Relaxed structures: P42/nmc HfO2(101) on R-3m RbDyS2(0001)

4 cells of HfO2(101) on 6 of RbDyS2(0001), with [1-1-1] along [1-100]; the film is strained by −1.8% and −3.2% in the plane and +4.7% along its normal. The learned potential PET-MAD placed the film on the substrate, for up to three pairs of terminations. DFT then relaxed up to 6 Å on each side of the interface, with the rest of the substrate held and the rest of the film rigid, and the same atoms of each slab alone.

The interface (18 Dy, 56 Hf, 112 O, 18 Rb and 36 S atoms), relaxed in r2SCAN+rVV10:
240
Lattice="-6.0619 -3.4999 0 6.0619 -10.4996 0 0 0 60.48" pbc="T T F"
Rb 1.995 -10.515 7.673
Rb -0.026 -7.015 7.673
Rb -2.046 -3.515 7.673
S 0.002 -11.662 9.747
S 4.03 -11.67 9.723
S -2.018 -8.162 9.747
S 2.01 -8.171 9.723
S -4.039 -4.662 9.747
S -0.011 -4.671 9.723
Dy 1.998 -12.844 11.225
Dy -0.023 -9.344 11.225
Dy 4.052 -9.327 11.184
Dy -2.044 -5.844 11.225
Dy 2.032 -5.827 11.184
Dy 0.011 -2.328 11.184
S 2.032 -10.49 12.692
S 6.045 -10.506 12.691
S 0.011 -6.99 12.692
S 4.024 -7.006 12.691
S -2.01 -3.49 12.692
S 2.004 -3.507 12.691
Rb 0 -11.666 15.002
Rb -2.021 -8.166 15.002
Rb 2.021 -8.166 15.002
Rb -4.041 -4.666 15.002
Rb 0 -4.667 15.002
Rb -2.021 -1.167 15.002
S 0 -9.333 17.335
S 4.041 -9.333 17.335
S -2.021 -5.833 17.335
S 2.021 -5.833 17.335
S -4.041 -2.333 17.335
S 0 -2.333 17.335
Dy 2.021 -10.5 18.806
Dy 0 -7 18.806
Dy 4.041 -7 18.806
Dy -2.021 -3.5 18.806
Dy 2.021 -3.5 18.806
Dy 0 0 18.806
S 0 -11.666 20.278
S -2.021 -8.166 20.278
S 2.021 -8.166 20.278
S -4.041 -4.666 20.278
S 0 -4.667 20.278
S -2.021 -1.167 20.278
Rb 0 -9.333 22.611
Rb 4.041 -9.333 22.611
Rb -2.021 -5.833 22.611
Rb 2.021 -5.833 22.611
Rb -4.041 -2.333 22.611
Rb 0 -2.333 22.611
S -2.015 -10.489 24.947
S 2.011 -10.501 24.947
S -6.05 -3.496 24.945
S -4.038 -7 24.955
S -0.015 -7.007 24.957
S -2.034 -3.511 24.952
Dy -0.015 -11.673 26.431
Dy -2.047 -8.18 26.449
Dy 2.035 -8.15 26.411
Dy -4.068 -4.683 26.444
Dy 0.012 -4.659 26.425
Dy -1.999 -1.161 26.406
S 2.023 -12.829 27.894
S -0.002 -9.334 27.906
S 4.052 -9.323 27.866
S -2.028 -5.838 27.897
S 2.017 -5.84 27.912
S -0.014 -2.338 27.904
Rb 2.081 -10.457 29.865
Rb -2.056 -3.541 29.919
Rb -0.02 -7.003 29.963
O 4.878 -8.958 32.609
O 1.813 -7.218 32.579
O -1.05 -8.709 32.726
O -1.129 -5.48 32.695
O -4.186 -3.683 32.73
O 1.943 -10.465 32.876
O 1.984 -3.521 32.911
O -1.066 -1.734 32.863
Hf 3.891 -7.115 33.193
Hf 0.864 -12.279 33.629
Hf 3.949 -10.549 33.612
Hf 0.876 -8.818 33.613
Hf -2.095 -7.081 33.588
Hf 0.938 -5.32 33.631
Hf 0.922 -1.808 33.578
Hf -2.14 -3.54 33.66
O -0.313 -10.672 34.214
O 2.925 -5.592 34.239
O -3.22 -1.91 34.249
O -0.181 -3.712 34.264
O 3.058 -8.582 34.425
O 6.001 -10.425 34.461
O -0.002 -6.988 34.474
O -3.034 -5.204 34.471
O 3.841 -10.653 35.688
O 0.887 -8.993 35.685
O -2.209 -7.209 35.683
O 0.845 -1.931 35.673
O 1.003 -12.107 35.879
O 1.041 -5.122 35.886
O -2.022 -3.354 35.911
O -2.022 -10.419 36.209
Hf 5.993 -10.511 36.528
Hf 2.986 -8.728 36.504
Hf -0.071 -7.009 36.532
Hf -3.104 -5.262 36.518
Hf -0.078 -3.533 36.641
Hf 2.929 -12.257 36.663
Hf -0.088 -10.538 36.681
Hf 2.957 -5.311 36.659
O 4.92 -8.966 37.246
O 1.813 -7.173 37.226
O -1.157 -5.396 37.176
O -4.195 -3.644 37.192
O 2.067 -10.352 37.515
O -0.957 -8.56 37.512
O -4.031 -6.826 37.501
O -0.986 -1.595 37.49
O -0.147 -10.641 38.75
O 2.884 -5.391 38.75
O -0.147 -3.641 38.75
O -3.178 -1.891 38.75
O 0.066 -13.785 39.063
O 3.097 -8.535 39.063
O 0.066 -6.785 39.063
O -2.965 -5.035 39.063
Hf 2.005 -10.418 39.57
Hf -1.026 -8.668 39.57
Hf -4.057 -6.918 39.57
Hf -1.026 -1.668 39.57
Hf 5.007 -8.726 39.764
Hf 1.976 -6.976 39.764
Hf -1.055 -5.226 39.764
Hf -4.086 -3.476 39.764
O 3.914 -10.609 40.277
O 0.883 -8.859 40.277
O -2.148 -7.109 40.277
O 0.883 -1.859 40.277
O 1.097 -12.001 40.585
O -1.934 -10.251 40.585
O 1.097 -5.001 40.585
O -1.934 -3.251 40.585
O 4.934 -8.84 41.82
O 1.903 -7.09 41.82
O -1.128 -5.34 41.82
O -4.159 -3.59 41.82
O 2.116 -10.234 42.132
O -0.915 -8.485 42.132
O -3.946 -6.735 42.132
O -0.915 -1.485 42.132
Hf 1.024 -12.117 42.64
Hf -2.007 -10.367 42.64
Hf 1.024 -5.117 42.64
Hf -2.007 -3.367 42.64
Hf 4.026 -10.425 42.833
Hf 0.995 -8.675 42.833
Hf -2.036 -6.925 42.833
Hf -5.067 -5.175 42.833
O -0.098 -10.558 43.347
O 2.933 -5.308 43.347
O -0.098 -3.558 43.347
O -3.129 -1.808 43.347
O 0.116 -13.7 43.655
O 3.147 -8.45 43.655
O 0.116 -6.7 43.655
O -2.915 -4.95 43.655
O 3.953 -10.539 44.89
O 0.922 -8.789 44.89
O -2.109 -7.039 44.89
O 0.922 -1.79 44.89
O 1.135 -11.934 45.202
O -1.896 -10.184 45.202
O 1.135 -4.934 45.202
O -1.896 -3.184 45.202
Hf 0.043 -13.816 45.71
Hf 3.074 -8.566 45.71
Hf 0.043 -6.816 45.71
Hf -2.988 -5.066 45.71
Hf 3.045 -12.124 45.903
Hf 0.014 -10.374 45.903
Hf -3.017 -8.624 45.903
Hf 0.014 -3.374 45.903
O 4.983 -8.757 46.416
O 1.952 -7.008 46.416
O -1.079 -5.258 46.416
O -4.11 -3.508 46.416
O 2.166 -10.149 46.724
O -0.865 -8.399 46.724
O -3.896 -6.649 46.724
O -0.865 -1.4 46.724
O 2.999 -12.203 47.964
O -0.032 -10.453 47.964
O 2.999 -5.204 47.964
O -0.032 -3.454 47.964
O 0.153 -13.628 48.253
O 3.184 -8.378 48.253
O 0.153 -6.628 48.253
O -2.878 -4.878 48.253
Hf 2.1 -10.256 48.819
Hf -0.931 -8.506 48.819
Hf -3.962 -6.756 48.819
Hf -0.931 -1.507 48.819
Hf -0.948 -12.036 48.935
Hf 2.083 -6.786 48.935
Hf -0.948 -5.036 48.935
Hf -3.979 -3.286 48.935
O 4.029 -10.414 49.533
O 0.998 -8.664 49.533
O -2.033 -6.914 49.533
O -5.064 -5.164 49.533
O 1.18 -11.857 49.771
O -1.851 -10.107 49.771
O 1.18 -4.857 49.771
O -1.851 -3.107 49.771
O -0.989 -12.113 50.989
O 2.041 -6.863 50.989
O -0.989 -5.113 50.989
O -4.021 -3.363 50.989
O 2.193 -10.093 51.204
O -0.838 -8.343 51.204
O -3.869 -6.593 51.204
O -0.838 -1.343 51.204
Hf 1.103 -11.987 51.867
Hf -1.928 -10.237 51.867
Hf 4.136 -10.219 51.878
Hf 1.105 -8.469 51.878
Hf -1.926 -6.719 51.878
Hf -4.957 -4.97 51.878
Hf 1.103 -4.988 51.867
Hf -1.928 -3.238 51.867
O 3.074 -12.067 52.616
O 0.043 -10.317 52.616
O -2.988 -8.567 52.616
O 0.043 -3.318 52.616
O 0.167 -13.617 52.777
O 3.198 -8.367 52.777
O 0.167 -6.617 52.777
O -2.864 -4.867 52.777

The strained slab of P42/nmc HfO2(101) alone (56 Hf and 112 O atoms), relaxed in r2SCAN+rVV10:
168
Lattice="-6.0619 -3.4999 0 6.0619 -10.4996 0 0 0 33.6" pbc="T T F"
O 4.844 -8.957 6.714
O 1.829 -7.215 6.733
O -1.189 -5.463 6.84
O -4.238 -3.698 6.832
O -1.081 -8.746 6.879
O 1.924 -10.482 7.003
O 1.976 -3.541 7.007
O -1.068 -1.747 6.969
Hf 3.892 -7.146 7.405
Hf 0.885 -12.31 7.747
Hf 3.927 -10.579 7.721
Hf 0.866 -8.832 7.716
Hf -2.108 -7.087 7.71
Hf -2.129 -3.591 7.721
Hf 0.902 -1.821 7.715
Hf 0.939 -5.34 7.762
O -3.215 -1.946 8.342
O -0.308 -10.713 8.366
O 2.899 -5.591 8.403
O -0.183 -3.719 8.373
O 5.979 -10.437 8.578
O 3.044 -8.624 8.567
O -0.022 -6.996 8.583
O -3.075 -5.205 8.589
O 3.826 -10.687 9.803
O 0.863 -8.998 9.795
O -2.221 -7.209 9.801
O 0.819 -1.943 9.803
O 1.008 -12.136 9.999
O 1.016 -5.138 10.011
O -2.03 -3.381 10.029
O -2.033 -10.435 10.314
Hf 5.981 -10.531 10.643
Hf 2.97 -8.752 10.638
Hf -0.084 -7.027 10.647
Hf -3.114 -5.275 10.639
Hf 2.929 -12.288 10.782
Hf -0.094 -10.558 10.785
Hf 2.944 -5.323 10.772
Hf -0.096 -3.551 10.766
O 1.803 -7.189 11.341
O -1.172 -5.417 11.306
O -4.209 -3.666 11.318
O 4.908 -8.982 11.355
O 2.048 -10.368 11.631
O -0.974 -8.576 11.626
O -4.042 -6.845 11.617
O -1.001 -1.611 11.612
O -0.16 -10.657 12.867
O 2.871 -5.408 12.867
O -0.16 -3.658 12.867
O -3.191 -1.908 12.867
O 0.052 -13.802 13.179
O 3.083 -8.552 13.179
O 0.052 -6.802 13.179
O -2.978 -5.052 13.179
Hf 1.992 -10.434 13.687
Hf -1.039 -8.684 13.687
Hf -4.071 -6.934 13.687
Hf -1.04 -1.685 13.687
Hf 4.994 -8.742 13.88
Hf 1.963 -6.992 13.88
Hf -1.068 -5.242 13.88
Hf -4.099 -3.492 13.88
O 3.901 -10.626 14.394
O 0.87 -8.876 14.394
O -2.161 -7.126 14.394
O 0.87 -1.876 14.394
O 1.084 -12.018 14.702
O -1.947 -10.268 14.702
O 1.084 -5.018 14.702
O -1.947 -3.268 14.702
O 4.921 -8.857 15.937
O 1.89 -7.107 15.937
O -1.141 -5.357 15.937
O -4.172 -3.607 15.937
O 2.103 -10.251 16.249
O -0.928 -8.501 16.249
O -3.96 -6.751 16.249
O -0.929 -1.501 16.249
Hf 1.011 -12.133 16.757
Hf -2.02 -10.383 16.757
Hf 1.01 -5.134 16.757
Hf -2.021 -3.384 16.757
Hf 4.013 -10.441 16.95
Hf 0.982 -8.691 16.95
Hf -2.049 -6.941 16.95
Hf -5.08 -5.192 16.95
O -0.111 -10.575 17.463
O 2.92 -5.325 17.463
O -0.111 -3.575 17.463
O -3.142 -1.825 17.463
O 0.103 -13.717 17.771
O 3.134 -8.467 17.771
O 0.103 -6.717 17.771
O -2.928 -4.967 17.771
O 3.94 -10.556 19.006
O 0.909 -8.806 19.006
O -2.122 -7.056 19.006
O 0.909 -1.806 19.006
O 1.121 -11.95 19.319
O -1.909 -10.2 19.319
O 1.121 -4.951 19.319
O -1.91 -3.201 19.319
Hf 0.029 -13.833 19.826
Hf 3.06 -8.583 19.826
Hf 0.029 -6.833 19.826
Hf -3.002 -5.083 19.826
Hf 3.032 -12.14 20.019
Hf 0.001 -10.391 20.019
Hf -3.03 -8.641 20.019
Hf 0.001 -3.391 20.019
O 4.97 -8.774 20.533
O 1.939 -7.024 20.533
O -1.092 -5.274 20.533
O -4.123 -3.524 20.533
O 2.152 -10.166 20.841
O -0.878 -8.416 20.841
O -3.909 -6.666 20.841
O -0.879 -1.416 20.841
O 2.986 -12.22 22.081
O -0.045 -10.47 22.081
O 2.986 -5.22 22.081
O -0.045 -3.47 22.081
O 0.14 -13.645 22.37
O 3.171 -8.395 22.37
O 0.14 -6.645 22.37
O -2.891 -4.895 22.37
Hf 2.087 -10.273 22.936
Hf -0.944 -8.523 22.936
Hf -3.975 -6.773 22.936
Hf -0.944 -1.523 22.936
Hf -0.961 -12.053 23.052
Hf 2.069 -6.803 23.052
Hf -0.961 -5.053 23.052
Hf -3.992 -3.303 23.052
O 4.016 -10.431 23.65
O 0.985 -8.681 23.65
O -2.046 -6.931 23.65
O -5.077 -5.181 23.65
O 1.166 -11.873 23.887
O -1.865 -10.123 23.887
O 1.166 -4.874 23.887
O -1.865 -3.124 23.887
O -1.003 -12.129 25.106
O 2.028 -6.879 25.106
O -1.003 -5.13 25.106
O -4.034 -3.38 25.106
O 2.18 -10.109 25.321
O -0.851 -8.359 25.321
O -3.882 -6.609 25.321
O -0.851 -1.36 25.321
Hf 1.089 -12.004 25.984
Hf -1.942 -10.254 25.984
Hf 4.123 -10.236 25.995
Hf 1.092 -8.486 25.995
Hf -1.939 -6.736 25.995
Hf -4.97 -4.986 25.995
Hf 1.089 -5.004 25.984
Hf -1.942 -3.254 25.984
O 3.061 -12.084 26.732
O 0.03 -10.334 26.732
O -3.001 -8.584 26.732
O 0.03 -3.334 26.732
O 0.153 -13.633 26.894
O 3.184 -8.383 26.894
O 0.153 -6.633 26.894
O -2.878 -4.884 26.894
